Relaxed point defects in CdZnTe2 (I-42d)

Each is one defect in a periodic cell, named by the atoms that it adds and removes. Nearby atoms may have rearranged, and its site needn't be the most stable one. Unless it was free, the lattice is the bulk crystal's, which may come from another functional.

Bi in place of one Te atom (BiCd24Te47Zn24, charge -1), relaxed in r2SCAN+rVV10:
96
Lattice="-9.4821 -9.4821 -6.2378 9.4821 -9.4821 -6.2378 6.3214 -6.3214 12.4756" pbc="T T T"
Cd 0.032 -18.925 -12.422
Bi 1.766 -17.387 -10.914
Cd 0.041 -15.836 -9.399
Te 1.59 -20.409 -7.778
Te -4.745 -14.057 -7.793
Te 1.562 -14.047 -7.779
Cd 3.151 -15.808 -6.272
Zn 6.302 -12.653 -6.235
Zn -6.335 -12.625 -6.245
Zn 0.003 -12.627 -6.229
Cd 3.172 -9.481 -6.234
Te 4.907 -20.548 -4.683
Te 1.423 -17.391 -4.689
Te -1.412 -14.227 -4.679
Te 4.877 -14.238 -4.684
Te -4.885 -11.086 -4.669
Te 7.723 -11.076 -4.696
Te 1.424 -11.046 -4.664
Te -1.44 -7.904 -4.678
Te 4.91 -7.894 -4.679
Cd 3.163 -18.967 -3.127
Zn 0.01 -15.809 -3.126
Zn 6.315 -15.798 -3.119
Cd -3.155 -12.647 -3.127
Cd 3.163 -12.643 -3.123
Cd 9.475 -12.607 -3.128
Zn -6.33 -9.476 -3.12
Zn -0.005 -9.47 -3.113
Zn 6.342 -9.479 -3.121
Cd -3.196 -6.325 -3.118
Cd 3.17 -6.314 -3.125
Te 4.727 -23.561 -1.575
Te -1.575 -17.223 -1.56
Te 4.743 -17.231 -1.56
Te 1.581 -14.381 -1.56
Te 7.906 -14.374 -1.576
Te -1.579 -10.903 -1.553
Te 4.741 -10.901 -1.568
Te 1.581 -8.045 -1.558
Te -1.595 -4.583 -1.569
Te -4.724 -8.08 -1.538
Te 7.888 -8.044 -1.546
Zn 3.188 -22.119 -0.001
Cd 6.318 -18.992 -0.002
Zn -3.151 -15.799 0.007
Zn 3.16 -15.811 -0.002
Zn 9.467 -15.808 -0.008
Cd 12.637 -12.652 0.015
Cd 0 -12.645 0.007
Cd 6.332 -12.637 -0.015
Zn -3.146 -9.469 0.018
Zn 3.166 -9.478 -0.007
Zn 9.478 -9.486 -0.02
Cd -0.004 -6.303 -0.004
Cd 6.317 -6.318 -0.001
Te 4.603 -14.226 1.537
Te 4.571 -20.53 1.575
Te 1.72 -17.37 1.563
Te 8.055 -17.395 1.553
Te -1.738 -14.216 1.57
Te 10.889 -14.239 1.56
Te 1.747 -11.056 1.556
Te 8.063 -11.063 1.56
Te -1.723 -7.881 1.566
Te 4.573 -7.894 1.569
Te 1.73 -4.726 1.557
Zn 3.152 -18.955 3.116
Zn 9.476 -18.979 3.123
Cd 6.321 -15.815 3.115
Cd 12.638 -15.806 3.12
Zn -3.166 -12.64 3.14
Zn 3.182 -12.645 3.099
Zn 9.484 -12.643 3.121
Cd 0.003 -9.472 3.114
Cd 6.326 -9.479 3.113
Zn 3.153 -6.303 3.12
Cd -0.011 -15.803 3.152
Te 4.732 -17.535 4.686
Te 11.056 -17.544 4.674
Te 7.901 -14.074 4.676
Te 1.599 -14.043 4.65
Te -1.566 -11.199 4.657
Te 4.743 -11.214 4.673
Te 11.065 -11.219 4.68
Te 1.585 -7.738 4.678
Te 4.747 -4.898 4.686
Cd 3.124 -15.8 6.235
Zn -0.015 -12.659 6.237
Zn 6.311 -12.655 6.232
Cd 3.162 -9.476 6.247
Cd 9.485 -9.485 6.24
Te 7.737 -11.074 7.784
Te 1.433 -11.039 7.781
Te 4.906 -7.896 7.795
Zn 6.32 -9.49 9.351
Te 7.878 -8.071 10.903

Bi in place of one Te atom (BiCd24Te47Zn24, charge +1, atomic moments summing to 1.4 μB), loosely relaxed in r2SCAN+rVV10:
96
Lattice="-9.4821 -9.4821 -6.2378 9.4821 -9.4821 -6.2378 6.3214 -6.3214 12.4756" pbc="T T T"
Bi 1.81 -17.394 -10.944
Cd -0.091 -15.7 -9.283
Te -4.731 -14.071 -7.806
Te 1.622 -14.064 -7.808
Te 1.556 -20.471 -7.735
Zn 6.3 -12.681 -6.252
Cd 3.155 -15.826 -6.217
Zn -0.01 -12.643 -6.245
Cd 9.416 -9.603 -6.199
Cd 3.153 -9.473 -6.227
Te 4.903 -20.538 -4.67
Te 1.417 -17.391 -4.667
Te -1.417 -14.235 -4.694
Te 4.885 -14.237 -4.67
Te -4.883 -11.069 -4.705
Te 1.421 -11.072 -4.685
Te -1.412 -7.9 -4.682
Te 4.894 -7.902 -4.668
Te 7.693 -11.12 -4.636
Cd 3.16 -18.968 -3.112
Zn -0.006 -15.807 -3.108
Zn 6.305 -15.814 -3.101
Cd -3.137 -12.656 -3.114
Cd 9.471 -12.687 -3.113
Cd 3.154 -12.642 -3.116
Zn 0.007 -9.48 -3.124
Zn 6.29 -9.493 -3.103
Cd -3.151 -6.32 -3.143
Cd 3.155 -6.321 -3.114
Zn -6.311 -9.67 -3.021
Te -1.577 -17.235 -1.559
Te 1.566 -14.372 -1.561
Te -1.583 -10.894 -1.568
Te -4.776 -8.059 -1.6
Te 1.579 -8.061 -1.562
Te 7.923 -8.089 -1.572
Te -1.578 -4.583 -1.57
Te 4.788 -23.546 -1.513
Te 4.715 -17.22 -1.548
Te 7.897 -14.403 -1.541
Te 4.73 -10.915 -1.543
Cd 6.334 -18.932 -0.015
Zn -3.122 -15.793 0.002
Zn 3.131 -15.796 0.005
Zn 9.514 -15.801 0.006
Cd 6.317 -12.655 0.007
Cd 0.002 -12.628 -0.002
Zn -3.16 -9.486 -0.007
Zn 3.149 -9.482 -0.002
Zn 9.49 -9.493 0.029
Cd 0.003 -6.321 -0.013
Cd 6.326 -6.327 -0.013
Zn 3.158 -3.181 -0.011
Te 4.574 -20.523 1.521
Te -1.761 -7.875 1.536
Te 4.595 -7.907 1.543
Te 1.739 -4.741 1.549
Te 1.723 -17.379 1.569
Te 8.064 -17.365 1.559
Te -1.725 -14.205 1.563
Te 4.568 -14.224 1.563
Te 10.918 -14.237 1.602
Te 1.734 -11.051 1.56
Te 8.052 -11.071 1.563
Zn 3.156 -18.949 3.12
Zn 9.506 -18.93 3.098
Cd 0.007 -15.777 3.126
Cd 6.32 -15.789 3.116
Cd 12.669 -15.807 3.15
Zn -3.144 -12.64 3.128
Zn 3.169 -12.622 3.112
Zn 9.473 -12.647 3.132
Cd 6.323 -9.483 3.115
Cd 0.004 -9.436 3.081
Zn 3.19 -6.301 3.095
Te -1.571 -11.161 4.647
Te 1.593 -7.715 4.649
Te 4.742 -17.538 4.67
Te 11.066 -17.529 4.695
Te 7.896 -14.064 4.687
Te 1.57 -14.031 4.693
Te 4.75 -11.213 4.678
Te 11.063 -11.224 4.678
Te 4.76 -4.897 4.676
Cd 3.174 -15.775 6.216
Zn 12.624 -12.66 6.231
Zn 6.331 -12.63 6.245
Zn 0.024 -12.511 6.24
Cd 9.486 -9.485 6.239
Cd 3.204 -9.421 6.194
Cd 3.193 -3.209 6.288
Te 7.75 -11.05 7.807
Te 1.488 -10.988 7.786
Te 4.919 -7.868 7.797
Zn 6.315 -9.472 9.347
Te 7.914 -8.049 10.92

Bi in place of one Te atom (BiCd24Te47Zn24, atomic moments summing to 0.7 μB), relaxed in r2SCAN+rVV10:
96
Lattice="-9.4821 -9.4821 -6.2378 9.4821 -9.4821 -6.2378 6.3214 -6.3214 12.4756" pbc="T T T"
Bi 1.862 -17.378 -10.924
Cd -0.095 -15.845 -9.446
Te 1.572 -14.119 -7.871
Te 1.608 -20.422 -7.777
Te -4.753 -14.044 -7.796
Cd 3.149 -15.829 -6.266
Zn 0.01 -12.679 -6.275
Zn 6.303 -12.68 -6.248
Zn -6.315 -12.611 -6.219
Cd 3.156 -9.481 -6.228
Cd 9.379 -9.436 -6.136
Te 4.915 -20.544 -4.69
Te 1.43 -17.408 -4.683
Te 4.876 -14.253 -4.688
Te -1.402 -14.248 -4.695
Te -4.832 -11.093 -4.667
Te 1.416 -11.083 -4.698
Te 7.694 -11.108 -4.651
Te -1.416 -7.895 -4.686
Te 4.901 -7.902 -4.675
Cd 3.176 -18.978 -3.122
Zn 0.02 -15.817 -3.123
Zn 6.309 -15.815 -3.113
Cd -3.111 -12.67 -3.112
Cd 3.154 -12.657 -3.134
Cd 9.494 -12.649 -3.11
Zn -6.27 -9.536 -3.106
Zn 0.009 -9.477 -3.136
Zn 6.297 -9.498 -3.093
Cd -3.152 -6.321 -3.127
Cd 3.17 -6.315 -3.118
Te 4.736 -23.523 -1.574
Te -1.568 -17.226 -1.562
Te 1.577 -14.382 -1.562
Te 7.895 -14.388 -1.562
Te -1.554 -10.908 -1.561
Te 4.71 -10.923 -1.551
Te -4.71 -8.071 -1.559
Te 1.584 -8.06 -1.569
Te -1.568 -4.585 -1.559
Te 4.729 -17.231 -1.55
Te 7.891 -8.086 -1.547
Cd 0.002 -18.956 0.01
Cd 6.323 -18.972 -0.01
Zn -3.127 -15.794 0.005
Zn 3.143 -15.806 0.003
Zn 9.475 -15.811 -0.004
Cd 6.311 -12.653 -0.005
Cd 0.019 -12.642 0.007
Zn -3.125 -9.48 0.003
Zn 3.147 -9.485 0.003
Zn 9.498 -9.521 0.003
Cd 0.013 -6.323 -0.003
Cd 6.307 -6.317 -0.012
Te 4.533 -20.508 1.534
Te 1.707 -17.355 1.575
Te 8.05 -17.384 1.557
Te -1.713 -14.214 1.564
Te 4.582 -14.233 1.558
Te 10.899 -14.241 1.571
Te 1.742 -11.061 1.571
Te 8.053 -11.08 1.558
Te -1.725 -7.89 1.563
Te 4.584 -7.907 1.556
Te 1.747 -4.735 1.553
Zn 9.495 -18.958 3.105
Zn 3.136 -18.934 3.114
Cd 6.32 -15.8 3.126
Cd 12.65 -15.811 3.122
Zn 9.472 -12.657 3.128
Zn -3.138 -12.627 3.109
Zn 3.187 -12.632 3.114
Cd 0.018 -9.459 3.117
Cd 6.336 -9.477 3.112
Zn 3.178 -6.305 3.109
Cd -0.008 -15.779 3.163
Te 4.74 -17.544 4.674
Te 11.06 -17.54 4.686
Te 7.892 -14.061 4.698
Te 1.607 -14.04 4.672
Te -1.564 -11.187 4.655
Te 4.762 -11.208 4.679
Te 11.043 -11.21 4.669
Te 1.605 -7.728 4.677
Te 4.766 -4.904 4.681
Cd 3.166 -15.794 6.229
Zn 0.051 -12.559 6.227
Zn 12.62 -12.637 6.222
Cd 3.219 -9.439 6.229
Zn 6.332 -12.612 6.261
Cd 3.175 -3.196 6.261
Te 1.49 -11.004 7.787
Te 7.753 -11.033 7.826
Te 4.944 -7.879 7.815
Zn 6.343 -9.451 9.405
Te 7.886 -7.99 10.991

Sn in place of one Te atom (Cd12SnTe23Zn12, charge +4), relaxed in r2SCAN+rVV10:
48
Lattice="3.1607 -9.4821 -6.2378 3.1607 9.4821 -6.2378 9.4821 -3.1607 6.2378" pbc="T T T"
Sn 6.728 0.35 -9.824
Cd 6.356 -3.352 -9.407
Cd 5.935 3.675 -8.966
Zn 9.914 -0.392 -8.937
Te 4.685 -4.898 -7.806
Te 4.779 1.38 -7.807
Te 7.867 -1.491 -7.742
Zn 6.68 -5.937 -6.61
Cd 3.211 -3.057 -6.28
Cd 9.67 -3.373 -6.056
Zn 6.374 0.038 -6.079
Te 4.882 -1.533 -4.68
Te 11.231 -1.516 -4.712
Te 7.838 1.61 -4.668
Te 5.008 4.715 -4.711
Te 7.714 -4.731 -4.619
Te 14.115 -4.731 -4.645
Cd 9.556 -6.324 -3.193
Zn 12.522 -3.134 -3.154
Cd 3.176 0.085 -3.156
Zn 6.316 -3.043 -3.142
Cd 9.494 -0.005 -3.09
Zn 6.404 3.136 -3.121
Te 11.03 -10.788 -1.668
Te 11.17 1.763 -1.675
Te 7.987 4.651 -1.651
Te 7.947 -7.956 -1.557
Te 11.055 -4.579 -1.594
Te 1.667 -1.749 -1.646
Te 7.899 -1.697 -1.572
Te 4.809 1.733 -1.595
Te 4.837 -4.508 -1.527
Cd 12.225 5.979 -0.623
Zn 9.465 3.054 -0.217
Zn 9.468 -3.148 -0.083
Zn 9.478 -9.453 -0.026
Cd 6.35 -6.284 0.034
Zn 3.179 -3.138 -0.005
Cd 6.431 0.086 0.001
Cd 12.546 0.165 0.119
Te 10.928 -7.844 1.426
Te 8.078 -4.673 1.516
Te 10.932 -1.606 1.476
Te 4.552 -1.456 1.452
Te 8.167 1.642 1.528
Zn 9.533 -6.255 2.985
Cd 6.319 -3.054 2.959
Zn 9.563 -0.022 3.007

Sn in place of one Te atom (Cd12SnTe23Zn12, charge +3, atomic moments summing to 0.5 μB), relaxed in r2SCAN+rVV10:
48
Lattice="3.1607 -9.4821 -6.2378 3.1607 9.4821 -6.2378 9.4821 -3.1607 6.2378" pbc="T T T"
Sn 7.166 0.812 -9.836
Cd 6.234 -3.294 -9.509
Cd 6.172 3.605 -9.027
Zn 9.93 -0.287 -8.941
Te 4.778 1.325 -7.975
Te 7.803 -1.433 -7.902
Te 4.672 -4.902 -7.817
Zn 6.666 -5.944 -6.628
Cd 9.639 -3.306 -6.181
Zn 6.303 0.022 -6.195
Te 11.223 -1.532 -4.758
Te 4.925 4.706 -4.751
Te 13.905 -4.887 -4.731
Te 7.731 -4.701 -4.665
Te 4.864 -1.535 -4.697
Te 7.766 1.587 -4.741
Cd 9.544 -6.323 -3.212
Zn 12.506 -3.237 -3.246
Zn 6.319 -3.039 -3.159
Cd 3.114 0.038 -3.158
Cd 9.465 -0.007 -3.177
Zn 6.323 3.117 -3.192
Te 11.08 1.739 -1.694
Te 7.913 4.568 -1.682
Te 11.142 -10.882 -1.559
Te 11.024 -4.579 -1.592
Te 7.908 -1.693 -1.596
Te 4.772 1.699 -1.612
Te 8.015 -7.948 -1.479
Te 4.883 -4.445 -1.456
Te 1.606 -1.681 -1.53
Zn 9.417 3.047 -0.154
Zn 9.461 -3.135 -0.065
Cd 12.598 0.097 -0.053
Zn 9.585 -9.476 0
Cd 12.652 -6.243 -0.039
Zn 3.148 -3.112 0.023
Cd 6.364 0.018 -0.016
Cd 12.465 6.16 -0.035
Cd 6.371 -6.278 0.083
Te 10.953 -1.581 1.441
Te 10.947 -7.838 1.538
Te 4.591 -1.521 1.546
Te 8.079 1.549 1.526
Te 8.108 -4.673 1.562
Zn 9.533 -0.052 3.019
Zn 9.518 -6.239 3.109
Cd 6.373 -3.113 3.11

Sn in place of one Te atom (Cd24SnTe47Zn24, charge -2), relaxed in r2SCAN+rVV10:
96
Lattice="-9.4821 -9.4821 -6.2378 9.4821 -9.4821 -6.2378 6.3214 -6.3214 12.4756" pbc="T T T"
Cd 0.108 -18.861 -12.352
Sn 1.806 -17.378 -10.922
Cd 0.105 -15.907 -9.484
Te 1.602 -20.404 -7.779
Te -4.74 -14.062 -7.8
Te 1.537 -14.042 -7.791
Cd 3.137 -15.813 -6.312
Zn -6.325 -12.611 -6.257
Zn 6.292 -12.655 -6.229
Zn 0.02 -12.62 -6.227
Cd 3.176 -9.479 -6.233
Te 4.905 -20.549 -4.688
Te 1.425 -17.398 -4.7
Te 4.86 -14.253 -4.691
Te -1.403 -14.232 -4.685
Te -4.891 -11.091 -4.655
Te 7.714 -11.069 -4.723
Te 1.426 -11.029 -4.653
Te -1.456 -7.904 -4.681
Te 4.911 -7.896 -4.686
Zn -6.376 -9.399 -3.169
Cd 3.164 -18.969 -3.139
Zn 0.023 -15.81 -3.138
Zn 6.313 -15.794 -3.123
Cd -3.149 -12.652 -3.143
Cd 3.165 -12.642 -3.127
Cd 9.474 -12.573 -3.139
Zn -0.011 -9.458 -3.111
Zn 6.357 -9.482 -3.129
Cd -3.228 -6.326 -3.121
Cd 3.178 -6.313 -3.134
Te 4.727 -23.567 -1.572
Te -1.568 -17.22 -1.566
Te 4.746 -17.24 -1.565
Te 1.582 -14.376 -1.562
Te 7.912 -14.368 -1.587
Te -1.573 -10.909 -1.554
Te 4.738 -10.896 -1.571
Te 1.58 -8.032 -1.559
Te 7.886 -8.044 -1.552
Te -1.607 -4.582 -1.582
Te -4.712 -8.094 -1.527
Zn 3.199 -22.119 -0.008
Cd 6.306 -19.025 -0.001
Zn -3.137 -15.79 0.009
Zn 3.16 -15.818 -0.01
Zn 9.452 -15.814 -0.006
Cd 12.62 -12.652 0.016
Cd -0.001 -12.645 0.011
Cd 6.337 -12.633 -0.028
Zn -3.137 -9.463 0.024
Zn 3.164 -9.474 -0.009
Zn 9.472 -9.493 -0.039
Cd -0.005 -6.279 -0.013
Cd 6.321 -6.328 -0.007
Te 8.047 -17.412 1.55
Te 4.618 -14.236 1.522
Te 1.75 -11.058 1.549
Te 4.557 -20.538 1.587
Te 1.708 -17.355 1.563
Te -1.729 -14.213 1.578
Te 10.878 -14.247 1.563
Te 8.055 -11.062 1.56
Te -1.711 -7.871 1.563
Te 4.572 -7.892 1.571
Te 1.735 -4.715 1.556
Zn 9.477 -18.998 3.131
Zn 3.152 -18.948 3.103
Cd 6.32 -15.833 3.111
Cd 12.642 -15.802 3.123
Zn 3.193 -12.664 3.085
Zn -3.178 -12.64 3.149
Zn 9.478 -12.644 3.12
Cd 0.002 -9.472 3.115
Cd 6.323 -9.477 3.114
Zn 3.153 -6.294 3.121
Cd -0.016 -15.8 3.185
Te 1.612 -14.026 4.637
Te -1.565 -11.201 4.644
Te 4.728 -17.532 4.691
Te 11.052 -17.54 4.675
Te 7.894 -14.084 4.673
Te 4.737 -11.21 4.669
Te 11.062 -11.219 4.671
Te 1.587 -7.732 4.679
Te 4.751 -4.892 4.688
Cd 3.093 -15.802 6.231
Zn 6.299 -12.665 6.225
Cd 9.488 -9.486 6.238
Zn -0.065 -12.712 6.271
Cd 3.166 -9.468 6.265
Te 7.739 -11.088 7.769
Te 1.426 -11.036 7.771
Te 4.922 -7.887 7.794
Zn 6.332 -9.497 9.347
Te 7.865 -8.083 10.902

Sn in place of one Te atom (Cd24SnTe47Zn24, atomic moments summing to 1.1 μB), relaxed in r2SCAN+rVV10:
96
Lattice="-9.4821 -9.4821 -6.2378 9.4821 -9.4821 -6.2378 6.3214 -6.3214 12.4756" pbc="T T T"
Sn 1.842 -17.364 -10.986
Cd -0.047 -15.892 -9.395
Te 1.579 -14.111 -7.856
Te 1.563 -20.419 -7.774
Te -4.749 -14.056 -7.804
Cd 3.143 -15.811 -6.256
Zn 0.013 -12.676 -6.27
Zn 6.284 -12.673 -6.253
Cd 3.164 -9.479 -6.228
Cd 9.435 -9.471 -6.051
Te 4.905 -20.552 -4.665
Te 1.421 -17.389 -4.681
Te 4.874 -14.25 -4.687
Te -1.419 -14.227 -4.689
Te -4.905 -11.052 -4.709
Te 1.42 -11.081 -4.697
Te 7.67 -11.127 -4.652
Te -1.421 -7.898 -4.682
Te 4.909 -7.9 -4.671
Cd 3.159 -18.968 -3.119
Zn 0.004 -15.8 -3.122
Zn 6.307 -15.812 -3.115
Cd 3.154 -12.653 -3.127
Cd 9.467 -12.667 -3.12
Cd -3.158 -12.644 -3.129
Zn -6.318 -9.549 -3.076
Zn 0 -9.488 -3.134
Zn 6.29 -9.507 -3.1
Cd -3.152 -6.301 -3.133
Cd 3.157 -6.32 -3.125
Te -1.573 -17.219 -1.561
Te 4.736 -17.237 -1.552
Te 1.578 -14.379 -1.558
Te 7.9 -14.401 -1.554
Te -1.581 -10.907 -1.569
Te -4.745 -8.051 -1.58
Te 1.575 -8.06 -1.571
Te -1.572 -4.577 -1.555
Te 4.766 -23.567 -1.524
Te 4.711 -10.919 -1.545
Te 7.867 -8.086 -1.537
Zn 3.169 -22.126 -0.007
Cd -0.001 -18.96 0.005
Cd 6.347 -18.972 -0.015
Zn -3.134 -15.785 0.008
Zn 3.154 -15.809 0.002
Zn 9.495 -15.808 0.007
Cd 0.003 -12.64 0.003
Cd 6.325 -12.645 -0.009
Zn -3.17 -9.492 -0.007
Zn 3.142 -9.481 0.002
Zn 9.475 -9.488 0.011
Cd -0.008 -6.328 -0.004
Cd 6.307 -6.312 -0.001
Zn 3.132 -3.153 -0.021
Te 4.597 -14.229 1.542
Te 1.731 -4.739 1.548
Te 4.584 -20.545 1.551
Te 1.724 -17.376 1.573
Te 8.064 -17.379 1.563
Te -1.722 -14.209 1.571
Te 10.91 -14.226 1.573
Te 1.734 -11.057 1.566
Te 8.059 -11.073 1.56
Te -1.754 -7.903 1.554
Te 4.579 -7.906 1.555
Zn 3.161 -18.958 3.117
Zn 9.496 -18.962 3.11
Cd 6.323 -15.801 3.119
Cd 12.655 -15.799 3.14
Zn -3.146 -12.646 3.149
Zn 3.19 -12.636 3.096
Zn 9.482 -12.646 3.129
Cd -0.01 -9.483 3.125
Cd 6.333 -9.473 3.114
Zn 3.166 -6.309 3.108
Cd -0.003 -15.791 3.155
Te 1.617 -14.042 4.65
Te 4.746 -17.546 4.678
Te 11.052 -17.533 4.684
Te 7.901 -14.067 4.689
Te -1.545 -11.231 4.696
Te 4.756 -11.21 4.67
Te 11.058 -11.215 4.682
Te 1.587 -7.733 4.665
Te 4.75 -4.897 4.676
Cd 3.165 -15.782 6.212
Zn 6.329 -12.631 6.246
Cd 3.211 -9.433 6.219
Zn 0.092 -12.632 6.295
Cd 3.175 -3.175 6.257
Te 1.499 -10.988 7.788
Te 7.741 -11.043 7.813
Te 4.922 -7.868 7.805
Zn 6.328 -9.45 9.379
Te 7.86 -8.003 10.967

Sn in place of one Te atom (Cd24SnTe47Zn24, charge +2), relaxed in r2SCAN+rVV10:
96
Lattice="-9.4821 -9.4821 -6.2378 9.4821 -9.4821 -6.2378 6.3214 -6.3214 12.4756" pbc="T T T"
Sn 1.11 -18.053 -9.954
Cd -0.093 -15.386 -9.068
Te 1.504 -20.406 -7.947
Te -4.736 -14.032 -7.812
Te 1.717 -13.932 -7.665
Cd -3.124 -15.774 -6.309
Zn 6.17 -12.781 -6.327
Cd 3.119 -15.866 -6.16
Zn -0.003 -12.556 -6.187
Cd -3.123 -9.47 -6.231
Cd 9.405 -9.59 -6.029
Te 4.909 -20.542 -4.679
Te 1.378 -17.43 -4.666
Te -1.42 -14.212 -4.715
Te 7.55 -11.263 -4.731
Te -4.975 -10.953 -4.69
Te -1.365 -7.918 -4.712
Te 4.879 -7.892 -4.679
Te 4.852 -14.29 -4.649
Te 1.456 -11.03 -4.643
Cd 9.361 -12.768 -3.222
Cd -3.168 -12.58 -3.185
Zn 6.228 -9.596 -3.226
Cd -3.051 -6.337 -3.167
Cd 3.152 -18.987 -3.113
Zn -0.031 -15.799 -3.117
Zn 6.318 -15.835 -3.109
Cd 3.181 -12.645 -3.106
Zn 0.029 -9.462 -3.09
Cd 3.145 -6.307 -3.112
Zn -5.974 -9.458 -2.798
Te 8.023 -8.173 -1.768
Te -1.573 -17.255 -1.566
Te 4.717 -17.243 -1.567
Te 1.575 -14.388 -1.578
Te -1.561 -10.915 -1.581
Te -1.571 -4.58 -1.585
Te 4.813 -23.611 -1.493
Te 7.897 -14.431 -1.533
Te 4.743 -10.916 -1.53
Te 1.591 -8.041 -1.543
Te -4.539 -7.95 -1.382
Cd 6.326 -18.914 0.006
Zn 3.143 -15.813 -0.013
Zn 9.55 -15.812 -0.018
Cd -6.199 -12.69 -0.031
Cd 6.327 -12.674 -0.006
Cd 0.02 -12.641 -0.02
Zn 3.146 -9.486 0.001
Zn 9.491 -9.539 0.018
Cd -0.018 -6.319 -0.014
Zn 3.111 -3.159 -0.01
Zn -3.019 -9.519 0.09
Te 4.585 -20.537 1.525
Te 8.064 -17.337 1.536
Te -1.738 -14.233 1.514
Te 4.586 -14.244 1.54
Te 10.941 -14.172 1.505
Te 8.043 -11.077 1.547
Te 4.661 -7.915 1.489
Te 1.748 -4.767 1.543
Te 1.726 -17.375 1.559
Te 1.74 -11.065 1.564
Te -1.667 -7.896 1.62
Zn 3.167 -18.928 3.104
Zn 9.49 -18.854 3.087
Cd -0.059 -15.829 3.094
Cd 6.334 -15.765 3.128
Cd 12.679 -15.747 3.098
Zn -3.186 -12.735 3.091
Zn 3.19 -12.653 3.082
Zn 9.51 -12.621 3.097
Cd 6.314 -9.502 3.135
Zn 3.216 -6.347 3.053
Cd 0.068 -9.468 3.162
Te 11.077 -17.489 4.635
Te 1.595 -14.112 4.633
Te -1.641 -11.201 4.641
Te 4.789 -4.9 4.594
Te 4.754 -17.524 4.668
Te 7.937 -14.046 4.656
Te 4.732 -11.237 4.683
Te 11.082 -11.237 4.69
Te 1.67 -7.754 4.687
Zn 0.328 -12.262 5.869
Cd 9.482 -15.797 6.227
Zn 12.651 -12.706 6.211
Zn 6.365 -12.628 6.218
Cd 9.495 -9.495 6.24
Zn 6.325 -6.353 6.208
Cd 3.188 -9.514 6.287
Te 7.744 -11.043 7.804
Te 4.901 -7.887 7.792
Te 1.414 -11.085 7.862
Zn 6.331 -9.45 9.356
Te 7.854 -8.016 10.965

Sn in place of one Te atom (Cd24SnTe47Zn24, charge -1, atomic moments summing to 0.5 μB), relaxed in r2SCAN+rVV10:
96
Lattice="-9.4821 -9.4821 -6.2378 9.4821 -9.4821 -6.2378 6.3214 -6.3214 12.4756" pbc="T T T"
Cd -0.089 -18.713 -12.229
Sn 1.954 -17.38 -10.904
Cd -0.082 -16.056 -9.59
Te 1.522 -14.187 -7.929
Te -4.759 -14.032 -7.801
Te 1.608 -20.422 -7.746
Cd 3.145 -15.808 -6.301
Zn 0.046 -12.723 -6.304
Zn 6.312 -12.665 -6.235
Zn -6.314 -12.567 -6.236
Cd -3.17 -9.495 -6.234
Cd 3.167 -9.493 -6.223
Te 4.919 -20.544 -4.694
Te 1.437 -17.392 -4.691
Te 4.879 -14.251 -4.692
Te -1.398 -14.246 -4.699
Te 1.415 -11.096 -4.707
Te 7.708 -11.077 -4.662
Te -1.425 -7.897 -4.677
Te 4.906 -7.897 -4.686
Te -4.851 -11.084 -4.625
Cd 3.175 -18.972 -3.137
Zn 0.025 -15.807 -3.131
Zn 6.311 -15.814 -3.113
Cd -3.104 -12.662 -3.118
Cd 3.158 -12.654 -3.136
Cd 9.511 -12.604 -3.123
Zn -6.317 -9.455 -3.078
Zn 0.017 -9.477 -3.14
Zn 6.304 -9.498 -3.096
Cd -3.174 -6.307 -3.123
Cd 3.179 -6.309 -3.131
Te 4.7 -23.526 -1.595
Te -1.573 -17.212 -1.566
Te 4.747 -17.248 -1.553
Te 1.587 -14.382 -1.559
Te 7.916 -14.375 -1.589
Te -1.54 -10.907 -1.556
Te 4.713 -10.918 -1.556
Te 1.588 -8.046 -1.572
Te -1.571 -4.565 -1.569
Te -4.674 -8.07 -1.519
Te 7.858 -8.083 -1.519
Zn 3.131 -22.093 -0.039
Cd 6.34 -19.003 -0.002
Zn -3.135 -15.781 0.011
Zn 3.155 -15.824 -0.005
Zn 9.46 -15.808 -0.005
Cd 12.643 -12.681 0.04
Cd 0.025 -12.639 0.014
Cd 6.34 -12.647 -0.033
Zn -3.096 -9.47 0.026
Zn 3.145 -9.476 0.001
Zn 9.486 -9.508 0.006
Cd 0.015 -6.288 -0.015
Cd 6.293 -6.301 -0.007
Te 4.547 -20.536 1.544
Te 4.624 -14.246 1.526
Te 1.751 -4.711 1.544
Te 1.704 -17.363 1.573
Te 8.066 -17.403 1.56
Te -1.715 -14.207 1.572
Te 10.883 -14.249 1.583
Te 1.759 -11.058 1.571
Te 8.044 -11.072 1.562
Te -1.692 -7.872 1.569
Te 4.574 -7.892 1.562
Zn 9.488 -19.023 3.111
Zn 3.157 -18.942 3.108
Cd 6.337 -15.822 3.124
Cd 12.62 -15.844 3.133
Zn 3.222 -12.66 3.08
Zn 9.458 -12.654 3.131
Zn -3.15 -12.619 3.122
Cd 6.327 -9.463 3.115
Cd 0.042 -9.449 3.126
Zn 3.168 -6.283 3.113
Cd -0.01 -15.788 3.184
Te 1.649 -14.044 4.643
Te -1.544 -11.191 4.641
Te 4.754 -17.554 4.681
Te 11.038 -17.572 4.689
Te 7.896 -14.073 4.705
Te 4.76 -11.205 4.672
Te 11.027 -11.193 4.655
Te 1.614 -7.712 4.692
Te 4.764 -4.889 4.686
Zn 0.002 -12.673 6.22
Cd 9.466 -9.476 6.245
Zn 6.314 -12.625 6.257
Cd 3.215 -9.439 6.251
Te 1.475 -11.03 7.754
Te 7.738 -11.031 7.835
Te 4.943 -7.874 7.823
Zn 6.377 -9.408 9.436
Te 7.843 -7.927 11.053
